Relaxed structures from a DFT study of the gas-phase reaction HfI4 + Si(NH2)(OSiH3)3 → Hf(NHSi(OSiH3)3)I3 + HI; second reactant: a molecular model of an amino group on oxide, surface modeled: silicon oxynitride

They can include metastable forms and fragments. Learned potentials proposed many of the starting structures.

A free molecule (10 H, 1 Hf, 3 I, 1 N, 3 O and 4 Si atoms, singlet), relaxed in ωB97X-D3(BJ):
22
pbc="F F F"
Hf -1.132 -1.183 -1.717
I -3.535 -1.779 -2.724
I -0.038 0.295 -3.693
I -0.089 -3.609 -1.204
N -1.794 -0.158 -0.085
H -2.738 0.008 0.226
Si -0.385 0.37 0.675
O 0.619 -0.353 -0.463
Si 2.266 -0.28 -0.78
H 2.572 -1.324 -1.775
H 2.589 1.073 -1.28
H 2.956 -0.535 0.506
O -0.104 1.956 0.705
Si -0.324 3.218 -0.342
H -0.39 4.458 0.464
H -1.588 3.025 -1.095
H 0.821 3.277 -1.281
O -0.053 -0.219 2.136
Si 0.06 -1.736 2.786
H 1.248 -2.42 2.221
H 0.206 -1.579 4.252
H -1.166 -2.506 2.469
